Relaxed structures from a DFT study of Zn on Hf's site near the interface of amorphous HfO2 on amorphous InGaZn4O7

They can include metastable forms and reference structures, such as a clean host or a free molecule. Learned potentials proposed many of the starting structures, and made any amorphous part.

A periodic cell (Ga11Hf39In11O157Zn45, charge -2), relaxed in r2SCAN:
263
Lattice="11 0 0 0 11 0 0 0 26.5684" pbc="T T T"
O 4.342 8.618 0.168
O 10.919 7.179 0.594
O 2.905 6.526 0.722
In 1.536 2.481 0.834
O 6.762 9.002 0.909
O 9.685 9.556 0.887
Zn 0.195 10.776 1.01
Zn 7.296 7.131 1.118
Zn 5.882 1.796 1.344
O 6.151 5.558 1.332
Zn 2.78 8.4 1.395
O 1.382 4.442 1.474
In 7.958 10.556 1.576
O 5.128 10.985 1.585
O 1.772 9.941 1.775
Zn 4.4 6.075 1.932
O 10.902 1.582 2.016
Zn 3.303 0.028 2.223
Zn 10.16 8.005 2.184
O 7.829 1.45 2.376
O 2.66 1.857 2.491
Zn 5.532 9.153 2.482
O 5.481 3.184 2.618
Ga 9.346 2.367 2.748
O 8.941 4.134 2.658
Zn 6.96 4.37 2.653
O 8.431 7.265 2.787
O 4.253 7.829 2.898
Zn 1.519 5.173 3.199
O 3.494 5.426 3.626
O 7.054 9.954 3.586
Zn 1.017 1.842 3.709
In 3.776 3.225 3.711
O 0.15 6.483 3.684
O 10.262 9.16 3.935
In 9.088 5.709 4.1
O 4.009 10.604 4.083
Zn 5.821 0.264 4.352
Zn 8.204 8.659 4.408
O 10.001 1.887 4.505
O 1.761 3.518 4.454
O 7.137 4.889 4.598
Ga 3.669 7.076 4.57
O 2.211 8.345 4.623
Zn 10.15 10.945 4.7
Ga 0.424 7.948 4.772
O 5.051 2.067 5.038
O 1.278 0.294 5.111
Ga 2.742 10.03 5.193
Zn 6.397 3.364 5.414
O 8.304 7.205 5.673
O 5.064 7.377 5.74
Zn 1.065 4.682 5.9
O 10.068 4.962 5.87
Zn 9.588 3.065 6.079
Zn 6.571 6.152 6.059
O 8.941 10.442 6.13
O 2.368 6.089 6.276
O 6.047 10.841 6.381
O 0.108 7.954 6.586
Ga 1.206 1.348 6.651
Zn 4.697 1.278 6.748
O 7.799 2.436 6.717
Zn 5.402 8.994 6.736
O 5.422 4.531 6.835
O 0.467 2.984 6.93
O 3.307 9.489 6.911
Ga 7.709 0.52 6.955
In 9.509 6.579 7.324
O 2.881 1.133 7.417
Zn 3.766 5.31 7.371
Zn 10.205 9.579 7.376
Zn 2.023 7.674 7.531
O 0.175 0.276 7.751
O 7.696 5.536 7.978
O 6.398 8.355 8.345
O 5.302 2.033 8.445
In 6.657 3.66 8.362
Ga 2.678 10.452 8.482
Zn 0.692 3.899 8.7
O 10.743 5.59 8.75
O 7.762 0.296 8.766
O 2.664 4.13 8.778
O 3.564 6.912 8.773
O 9.431 8.404 8.774
O 1.51 9.056 8.889
Zn 3.368 2.355 9.16
Zn 4.676 8.368 9.434
Ga 0.277 0.94 9.474
In 6.788 6.485 9.594
O 4.229 10.25 9.593
Zn 5.726 0.635 9.7
O 10.756 2.626 9.839
In 7.729 9.38 9.81
O 2.076 0.768 9.857
O 5.412 4.901 9.971
In 3.347 5.503 10.312
In 10.97 8.947 10.332
O 7.445 3.124 10.362
O 10.148 10.895 10.426
Zn 8.321 1.349 10.456
Ga 10.314 5.925 10.48
O 4.206 2.005 10.935
O 8.462 6.138 10.887
O 6.08 8.018 10.859
O 6.923 0.004 11.1
O 0.54 7.125 11.139
Zn 5.642 3.334 11.268
O 8.953 8.897 11.525
In 3.351 10.947 11.515
Zn 8.431 4.279 11.636
Zn 10.836 2.667 11.802
O 10.446 4.576 11.752
O 2.407 4.477 11.883
O 3.722 6.932 11.993
O 1.603 9.796 11.975
O 9.154 1.611 12.316
Zn 2.055 7.948 12.271
Zn 9.48 10.631 12.305
Zn 2.84 2.637 12.369
Zn 8.297 7.414 12.573
Ga 5.181 7.966 12.578
O 4.731 9.761 12.633
O 1.09 1.878 13.004
O 5.141 3.941 13.037
Zn 6.452 10.748 12.954
Zn 3.566 5.225 13.249
Zn 0.392 5.573 13.168
O 3.696 1.026 13.372
O 6.533 7.014 13.416
O 8.15 4.101 13.536
O 6.629 1.586 13.757
O 9.612 6.683 13.846
Zn 1.12 10.816 13.764
Ga 8.347 2.282 13.902
O 1.418 7.095 13.876
O 10.249 9.981 13.95
Zn 6.408 5.028 14.015
O 7.248 9.595 14.281
Zn 10.793 8.139 14.45
Hf 4.875 2.206 14.573
O 10.929 4.259 14.638
O 2.987 3.224 14.666
Zn 4.078 10.235 14.679
O 4.557 8.262 14.793
O 2.222 9.65 14.947
Hf 1.092 2.641 15.011
O 3.448 5.806 15.006
O 9.447 1.6 15.221
Hf 9.254 5.254 15.317
Hf 8.801 10.313 15.453
O 1.051 0.795 15.602
O 7.263 5.915 15.566
Hf 2.643 7.613 15.598
Hf 6.531 7.878 15.555
O 5.308 3.798 15.807
O 4.776 0.724 15.955
O 8.501 8.364 16.13
O 8.192 3.764 16.196
O 0.673 7.988 16.243
O 7.557 0.542 16.48
Hf 3.418 4.51 16.536
O 10.255 10.027 16.788
O 1.746 3.354 16.86
O 9.765 6.042 17.021
O 5.928 9.232 17.031
Hf 1.339 10.274 16.971
O 5.519 6.731 17.058
Hf 8.726 2.116 17.259
Hf 6.597 4.788 17.328
O 2.977 8.937 17.252
O 2.817 6.319 17.352
Hf 10.129 7.982 17.578
Hf 5.871 0.204 17.66
O 1.881 0.782 18.14
O 10.198 3.569 18.083
O 4.674 4.356 18.194
Hf 4.569 8.125 18.214
O 7.16 2.905 18.261
O 10.145 1.104 18.374
Hf 0.856 2.413 18.587
O 7.694 5.769 18.68
O 0.443 9.299 18.787
O 8.731 8.709 18.938
O 7.511 0.36 18.951
Zn 1.866 6.143 19.02
O 4.783 10.042 18.997
O 10.999 6.697 19.142
O 5.112 1.599 19.172
Hf 9.533 5.146 19.225
O 2.05 4.043 19.41
Hf 9.362 10.621 19.602
O 5.645 7.473 19.843
Hf 4.213 3.484 19.961
O 2.834 7.646 20.164
Hf 7.127 2.011 20.267
O 8.551 3.6 20.356
Hf 7.612 7.819 20.39
Hf 4.294 0.151 20.561
O 0.494 2.212 20.614
Hf 1.186 8.873 20.588
O 2.361 10.501 20.633
O 8.882 1.11 20.892
O 3.19 1.985 20.96
O 5.911 3.553 20.981
O 10.694 4.643 20.998
O 8.839 6.43 20.968
O 3.604 5.098 21.136
O 10.832 10.434 21.078
O 8.293 9.568 21.293
O 6.065 0.661 21.48
Hf 1.718 4.275 21.509
Hf 4.543 7.231 21.634
Hf 9.736 2.763 21.721
O 4.661 9.516 21.762
Hf 1.487 0.891 21.896
O 10.884 7.963 22.083
O 6.594 8.048 22.211
O 1.229 5.913 22.464
Hf 10.044 6.001 22.561
O 7.815 2.573 22.708
O 5.725 5.921 22.655
Hf 6.397 10.091 22.768
O 1.516 2.921 22.897
O 1.51 9.616 22.92
Hf 9.827 9.921 22.887
Hf 6.419 4.08 22.952
O 10.776 1.042 23.099
O 3.519 7.527 23.329
O 10.184 3.946 23.372
O 8.203 5.535 23.495
O 2.671 0.796 23.568
O 4.797 3.241 23.581
Hf 1.459 7.596 23.6
O 8.178 10.902 23.592
O 8.77 8.274 23.793
Hf 7.002 7.113 24.095
O 5.644 0.533 24.284
Hf 0.326 2.569 24.589
O 10.797 6.723 24.576
O 5.956 8.913 24.553
Hf 7.642 1.534 24.687
Hf 3.96 1.966 24.797
O 10.721 9.676 24.752
O 2.272 5.97 24.916
Hf 1.812 10.463 24.857
O 7.149 3.618 25.026
Zn 9.005 4.262 25.035
O 9.421 2.049 25.225
O 5.526 6.135 25.271
O 2.108 8.55 25.344
Hf 3.833 7.181 25.425
O 2.239 2.928 25.502
Hf 9.758 8.132 25.672
O 3.552 0.074 25.843
O 10.821 4.151 25.885
O 8.115 7.008 25.929
O 0.804 0.864 26.018
Hf 5.43 10.223 26.087
Zn 5.809 4.424 26.244
O 7.126 0.515 26.409
O 4.964 2.666 26.407
Hf 1.035 5.679 26.437

A periodic cell (Ga11Hf39In11O157Zn45, charge -1, net moment 1 μB), relaxed in r2SCAN:
263
Lattice="11 0 0 0 11 0 0 0 26.5684" pbc="T T T"
O 4.408 8.565 0.113
O 2.958 6.465 0.612
O 10.975 7.119 0.614
In 1.446 2.521 0.872
O 6.773 8.963 0.906
O 9.712 9.493 0.871
Zn 0.166 10.769 1.088
O 6.141 5.567 1.234
Zn 7.338 7.112 1.162
Zn 5.881 1.787 1.418
Zn 2.866 8.35 1.421
O 1.3 4.49 1.495
O 1.862 9.943 1.509
O 5.143 10.967 1.522
In 7.983 10.506 1.598
Zn 4.402 6.006 1.948
O 10.846 1.569 2.02
Zn 3.308 0.048 2.191
Zn 10.18 7.932 2.224
O 7.784 1.443 2.308
O 2.618 1.855 2.482
O 5.375 3.268 2.521
Zn 5.537 9.136 2.526
O 8.888 4.132 2.642
Zn 6.909 4.382 2.65
Ga 9.284 2.365 2.775
O 8.425 7.26 2.789
O 4.236 7.794 2.853
Zn 1.469 5.184 3.244
O 3.456 5.418 3.594
O 7.052 9.952 3.575
Zn 0.979 1.851 3.73
In 3.743 3.22 3.737
O 0.112 6.517 3.661
O 10.27 9.182 3.91
O 4.012 10.575 4.018
In 9.044 5.709 4.122
Zn 5.811 0.255 4.375
O 1.722 3.531 4.443
O 9.961 1.889 4.506
Zn 8.224 8.724 4.504
O 7.077 4.905 4.571
Ga 3.622 7.044 4.597
O 2.201 8.366 4.556
Zn 10.162 10.95 4.729
Ga 0.419 7.964 4.774
O 5.058 2.072 5.004
O 1.278 0.302 5.092
Ga 2.75 10.035 5.174
Zn 6.401 3.376 5.455
O 8.293 7.201 5.673
O 5.07 7.397 5.679
Zn 1.062 4.7 5.92
O 10.061 4.97 5.863
Zn 9.584 3.074 6.11
Zn 6.545 6.158 6.082
O 8.903 10.376 6.094
O 2.404 6.112 6.218
O 6.026 10.853 6.371
Ga 1.202 1.363 6.645
O 0.118 7.949 6.581
Zn 4.7 1.324 6.749
O 7.79 2.426 6.71
Zn 5.389 8.99 6.724
O 5.39 4.52 6.846
Ga 7.708 0.507 6.929
O 0.474 3.008 6.927
O 3.307 9.486 6.885
In 9.492 6.584 7.336
O 2.878 1.131 7.387
Zn 3.741 5.309 7.415
Zn 10.225 9.58 7.378
Zn 2.019 7.693 7.527
O 0.097 0.33 7.706
O 7.668 5.535 7.961
O 6.384 8.349 8.323
In 6.635 3.659 8.387
O 5.263 2.037 8.48
Ga 2.692 10.469 8.468
O 7.732 0.29 8.744
Zn 0.654 3.903 8.715
O 2.628 4.152 8.818
O 10.716 5.594 8.76
O 3.515 6.922 8.777
O 9.432 8.404 8.757
O 1.476 9.11 8.84
Zn 3.341 2.369 9.183
Ga 0.257 0.945 9.447
Zn 4.669 8.367 9.401
Zn 5.772 0.568 9.615
In 6.775 6.468 9.599
O 4.226 10.258 9.593
O 2.063 0.787 9.823
O 10.722 2.622 9.844
In 7.739 9.364 9.792
O 5.363 4.916 9.996
In 10.971 8.95 10.318
Zn 8.309 1.37 10.442
O 7.422 3.141 10.395
In 3.288 5.526 10.351
O 10.128 10.891 10.391
Ga 10.31 5.941 10.498
O 6.086 8.037 10.831
O 8.452 6.141 10.903
O 4.109 2.086 11.001
O 6.927 0.005 11.092
O 0.583 7.13 11.1
Zn 5.614 3.347 11.283
In 3.359 -0.001 11.516
O 8.955 8.881 11.511
Zn 8.439 4.289 11.661
Zn 10.831 2.667 11.8
O 10.451 4.588 11.767
O 2.338 4.573 12.022
O 3.733 6.944 12.006
O 1.614 9.847 11.972
Zn 2.077 8.004 12.246
O 9.153 1.615 12.304
Zn 9.457 10.631 12.26
Zn 2.821 2.692 12.422
Ga 5.204 7.982 12.512
Zn 8.298 7.412 12.58
O 4.717 9.758 12.645
Zn 6.437 10.752 12.94
O 1.085 1.928 13.042
O 5.157 3.96 13.079
Zn 0.617 5.481 13.1
Zn 3.656 5.288 13.299
O 3.705 1.016 13.427
O 6.498 7.021 13.424
O 8.194 4.109 13.584
O 6.627 1.58 13.773
O 1.43 7.132 13.828
Zn 1.087 10.877 13.758
Ga 8.345 2.28 13.875
O 9.559 6.729 13.905
O 10.238 10.002 13.902
Zn 6.456 5.02 14.037
O 7.233 9.578 14.267
Zn 10.807 8.156 14.371
Hf 4.886 2.2 14.617
O 3.041 3.239 14.71
O 10.975 4.325 14.664
Zn 4.029 10.231 14.658
O 4.506 8.278 14.88
Hf 1.151 2.725 15.048
O 2.143 9.682 14.971
O 3.371 5.817 15.069
O 9.382 1.577 15.223
Hf 9.305 5.306 15.352
Hf 8.781 10.326 15.405
Hf 6.514 7.862 15.527
O 1.046 0.884 15.623
O 7.297 5.92 15.58
Hf 2.571 7.636 15.6
O 5.339 3.808 15.867
O 4.776 0.714 15.992
O 0.614 7.815 16.208
O 8.456 8.39 16.178
O 8.249 3.811 16.269
O 7.562 0.499 16.532
Hf 3.48 4.559 16.616
O 10.311 9.988 16.625
O 1.769 3.458 16.898
O 5.532 6.65 17.043
O 5.896 9.177 17.017
Hf 1.343 10.379 16.973
Hf 8.735 2.11 17.241
O 9.734 6.033 17.166
O 2.891 8.973 17.264
Hf 6.627 4.785 17.37
O 2.923 6.381 17.488
Hf 10.094 8.032 17.513
Hf 5.862 0.119 17.65
Hf 4.49 8.035 18.124
O 1.916 0.869 18.166
O 10.22 3.545 18.166
O 10.13 1.051 18.323
O 7.18 2.865 18.3
O 4.743 4.315 18.29
Hf 0.915 2.493 18.666
O 0.326 9.426 18.692
O 7.643 5.817 18.823
O 7.47 0.296 19.009
O 8.743 8.696 18.999
O 4.729 9.957 18.964
Zn 1.881 5.916 19.138
O 5.028 1.537 19.152
Hf 9.534 5.154 19.262
O 0.146 6.861 19.25
O 2.246 3.97 19.453
Hf 9.357 10.651 19.573
O 5.606 7.522 19.782
Hf 4.135 3.265 19.93
O 2.838 7.611 20.168
Hf 7.141 1.977 20.29
Hf 7.597 7.694 20.336
O 8.518 3.588 20.407
Hf 1.03 8.666 20.361
Hf 4.262 0.046 20.519
O 0.49 1.996 20.606
O 2.326 10.286 20.58
O 8.903 1.091 20.915
O 10.705 4.591 20.91
O 5.802 3.365 21.047
O 8.967 6.46 20.952
O 3.208 1.731 21.095
O 10.815 10.294 21.075
O 3.889 5.098 21.323
O 6.074 0.512 21.413
O 8.196 9.469 21.393
Hf 4.452 7.546 21.504
Hf 9.871 2.762 21.658
Hf 1.497 0.697 21.829
O 4.606 9.52 21.883
O 5.113 5.59 22.007
O 10.903 7.99 22.104
O 6.498 7.822 22.22
Hf 10.253 5.848 22.401
O 1.35 5.978 22.409
O 7.681 2.496 22.706
Hf 6.508 10.012 22.692
Hf 6.445 4.037 22.937
Hf 9.816 9.889 22.869
O 10.76 1.073 23.015
O 1.51 3.271 22.995
O 1.648 9.711 23.021
Hf 2.763 4.677 23.124
O 7.775 5.547 23.168
O 10.028 4.001 23.332
O 3.482 7.345 23.298
Hf 1.431 7.722 23.538
O 4.509 3.495 23.623
O 8.193 10.864 23.596
O 2.322 1.011 23.765
O 8.812 8.271 23.857
O 5.669 0.591 24.236
Hf 7.141 7.149 24.199
O 6 8.9 24.513
Hf 0.465 2.392 24.552
O 10.931 6.682 24.597
Hf 7.659 1.485 24.679
O 10.797 9.593 24.723
Hf 4.016 1.893 24.843
O 2.459 5.647 24.865
O 7.191 3.607 24.99
O 5.538 6.039 25.003
Hf 1.835 10.424 24.991
Zn 9.106 4.033 25.101
O 9.476 2.016 25.164
O 2.149 8.41 25.327
Hf 3.894 7.163 25.402
O 2.352 2.883 25.602
Hf 9.853 8.083 25.715
O 3.628 0.019 25.771
O 10.965 4.043 25.823
O 8.207 6.913 25.958
O 0.787 0.842 26.052
Hf 5.516 10.185 26.083
Zn 5.874 4.407 26.226
O 7.23 0.386 26.344
O 5.111 2.591 26.341
Hf 1.082 5.639 26.423

A periodic cell (Ga11Hf39In11O157Zn45, charge -1, net moment 1 μB), relaxed in r2SCAN:
263
Lattice="11 0 0 0 11 0 0 0 26.5684" pbc="T T T"
O 4.421 8.599 0.121
O 2.971 6.514 0.622
O 0.024 7.191 0.664
In 1.508 2.545 0.828
O 6.784 8.998 0.93
O 9.726 9.554 0.932
Zn 0.197 10.82 1.045
Zn 7.34 7.145 1.189
O 6.157 5.585 1.282
Zn 5.895 1.819 1.407
Zn 2.856 8.393 1.389
O 1.346 4.504 1.471
O 1.848 9.967 1.599
In 7.98 10.55 1.609
O 5.167 10.996 1.558
Zn 4.405 6.052 1.942
O 10.882 1.617 2.013
Zn 3.325 0.07 2.184
Zn 10.192 7.98 2.248
O 7.805 1.476 2.338
O 2.646 1.885 2.469
Zn 5.544 9.165 2.52
O 5.427 3.259 2.591
O 8.912 4.155 2.674
Zn 6.936 4.402 2.67
Ga 9.318 2.389 2.768
O 8.44 7.287 2.823
O 4.245 7.828 2.867
Zn 1.481 5.189 3.222
O 3.467 5.442 3.604
O 7.061 9.973 3.599
Zn 1.002 1.859 3.707
In 3.752 3.24 3.732
O 0.127 6.5 3.699
O 10.282 9.178 3.954
O 4.006 10.598 4.034
In 9.054 5.726 4.142
Zn 5.806 0.266 4.377
O 1.736 3.539 4.444
O 9.977 1.891 4.509
Zn 8.223 8.725 4.507
O 7.094 4.905 4.608
Ga 3.65 7.074 4.58
O 2.209 8.361 4.593
Zn 10.166 10.956 4.738
Ga 0.43 7.952 4.8
O 5.038 2.077 5.031
O 1.284 0.314 5.091
Ga 2.749 10.042 5.179
Zn 6.386 3.375 5.454
O 8.286 7.21 5.696
O 5.067 7.395 5.707
Zn 1.048 4.698 5.919
O 10.047 4.963 5.881
Zn 9.574 3.068 6.108
Zn 6.542 6.155 6.103
O 8.91 10.392 6.112
O 2.377 6.093 6.268
O 6.025 10.854 6.379
Ga 1.196 1.36 6.647
O 0.104 7.937 6.598
O 7.78 2.422 6.72
Zn 5.379 8.996 6.747
Zn 4.685 1.305 6.761
Ga 7.701 0.505 6.945
O 0.468 3.002 6.922
O 5.371 4.511 6.859
O 3.313 9.503 6.889
O 2.865 1.135 7.402
Zn 3.723 5.294 7.445
In 9.479 6.581 7.351
Zn 10.217 9.569 7.397
Zn 1.999 7.657 7.558
O 0.108 0.311 7.707
O 7.645 5.525 7.969
O 6.37 8.347 8.338
In 6.598 3.652 8.403
O 5.251 2.016 8.49
Ga 2.676 10.458 8.47
Zn 0.658 3.887 8.72
O 10.713 5.578 8.745
O 7.723 0.274 8.755
O 2.627 4.135 8.839
O 3.512 6.903 8.815
O 9.421 8.388 8.766
O 1.461 9.093 8.832
Zn 3.331 2.352 9.206
Zn 4.657 8.355 9.44
Ga 0.248 0.923 9.452
Zn 5.743 0.56 9.646
In 6.759 6.455 9.609
O 4.208 10.245 9.589
O 2.053 0.766 9.834
O 10.692 2.601 9.805
In 7.725 9.347 9.807
O 5.361 4.886 9.996
Zn 8.274 1.339 10.449
O 7.39 3.114 10.382
In 3.295 5.508 10.398
In 10.987 8.941 10.353
O 10.123 10.873 10.4
Ga 10.304 5.919 10.483
O 6.06 7.986 10.844
O 8.449 6.123 10.88
O 4.108 2.061 11.02
O 0.568 7.099 11.1
O 6.897 10.974 11.098
Zn 5.597 3.338 11.331
O 8.953 8.87 11.503
In 3.335 10.945 11.533
Zn 8.425 4.265 11.627
O 10.427 4.545 11.724
Zn 10.769 2.624 11.77
O 1.592 9.753 11.92
O 2.293 4.547 11.984
O 3.724 6.862 12.064
O 9.089 1.584 12.298
Zn 2.08 7.931 12.282
Zn 9.436 10.617 12.282
Zn 2.746 2.634 12.364
Zn 8.323 7.404 12.572
Ga 5.174 7.92 12.566
O 4.715 9.695 12.584
O 1.027 1.776 12.92
Zn 6.374 10.754 12.96
O 5.154 3.984 13.113
Zn 0.564 5.444 13.087
O 3.709 0.873 13.443
O 6.555 7.022 13.406
O 8.168 4.084 13.532
Zn 3.51 5.133 13.453
Zn 1.073 10.794 13.717
O 6.553 1.597 13.768
Ga 8.284 2.26 13.882
O 9.584 6.679 13.87
O 1.43 7.047 13.85
O 10.22 9.937 13.903
Zn 6.466 5.064 13.959
O 7.219 9.586 14.266
O 2.939 3.154 14.357
Zn 10.819 8.103 14.401
Hf 4.798 2.206 14.63
O 10.918 4.231 14.592
Zn 4.014 10.188 14.641
O 4.512 8.19 14.787
Hf 1.11 2.638 14.936
O 2.141 9.59 14.9
O 9.374 1.538 15.184
O 3.243 5.676 15.244
Hf 9.28 5.249 15.308
Hf 8.777 10.294 15.416
O 1.04 0.798 15.55
Hf 6.525 7.85 15.525
O 7.266 5.88 15.552
Hf 2.595 7.577 15.62
O 4.734 0.71 15.996
O 5.121 3.732 15.999
O 8.196 3.754 16.194
O 0.653 7.844 16.231
O 8.46 8.348 16.157
O 7.55 0.489 16.52
O 1.782 3.309 16.738
O 10.287 9.957 16.667
Hf 3.394 4.566 16.937
Hf 1.341 10.299 16.918
O 5.538 6.676 17.027
O 5.888 9.2 16.982
O 9.758 6.003 17.072
Hf 8.726 2.091 17.219
O 2.962 8.983 17.193
Hf 6.614 4.774 17.354
Hf 10.114 7.98 17.538
Hf 5.837 0.16 17.648
O 2.949 6.454 17.637
O 1.893 0.79 18.106
O 10.219 3.53 18.102
Hf 4.531 8.066 18.122
O 10.124 1.038 18.306
O 7.19 2.868 18.275
O 4.84 4.414 18.439
Hf 0.907 2.425 18.564
O 7.681 5.812 18.738
O 0.422 9.338 18.688
O 7.459 0.303 19.001
O 8.766 8.699 18.986
O 4.731 9.993 18.961
O 2.305 3.978 19.104
O 5.075 1.579 19.199
Hf 9.556 5.141 19.222
O 0.061 6.772 19.209
Zn 1.872 5.974 19.31
Hf 9.327 10.658 19.578
O 5.628 7.533 19.785
Hf 4.12 3.402 20.059
Hf 7.121 2.014 20.267
O 2.786 7.602 20.313
Hf 7.616 7.717 20.334
O 8.518 3.6 20.377
Hf 1.076 8.784 20.443
Hf 4.31 0.076 20.539
O 0.509 2.045 20.539
O 2.356 10.369 20.625
O 8.886 1.117 20.893
O 10.691 4.615 20.91
O 8.904 6.421 20.955
O 3.237 1.794 21.064
O 5.837 3.393 21.128
O 10.803 10.348 21.064
O 3.634 5.047 21.293
O 8.215 9.502 21.369
O 6.093 0.56 21.462
Hf 4.507 7.401 21.524
Hf 9.871 2.774 21.62
Hf 1.531 0.823 21.831
O 4.697 9.456 21.813
O 10.888 7.963 22.105
O 5.648 5.816 22.175
O 6.632 7.856 22.253
Hf 10.191 5.856 22.418
O 1.284 5.926 22.507
O 7.798 2.568 22.744
Hf 6.541 10.024 22.686
O 1.592 3.139 22.914
Hf 9.896 9.916 22.905
O 10.806 1.097 23.036
Hf 6.502 4.087 22.979
O 1.506 9.699 22.985
Hf 2.768 4.646 23.08
O 10.167 3.937 23.332
O 3.516 7.344 23.303
O 8.089 5.533 23.401
Hf 1.45 7.688 23.536
O 8.238 10.894 23.584
O 2.532 0.913 23.681
O 4.576 3.556 23.658
O 8.856 8.33 23.903
Hf 7.199 7.181 24.228
O 5.688 0.639 24.271
Hf 0.418 2.507 24.537
O 6.033 8.94 24.527
Hf 7.709 1.507 24.673
O 10.961 6.758 24.67
Hf 4.048 1.922 24.831
O 10.794 9.704 24.81
O 2.477 5.697 24.867
Hf 1.854 10.467 24.937
O 7.157 3.597 25.023
Zn 9.067 4.152 25.011
O 5.604 6.095 25.083
O 9.485 2.081 25.214
O 2.197 8.476 25.291
Hf 3.922 7.185 25.397
O 2.327 2.933 25.508
O 3.63 0.07 25.829
O 10.934 4.142 25.816
Hf 9.883 8.159 25.763
O 0.834 0.899 26.035
O 8.233 7.007 26.015
Hf 5.518 10.225 26.087
Zn 5.857 4.43 26.249
O 7.229 0.438 26.367
O 5.031 2.652 26.41
Hf 1.09 5.695 26.409
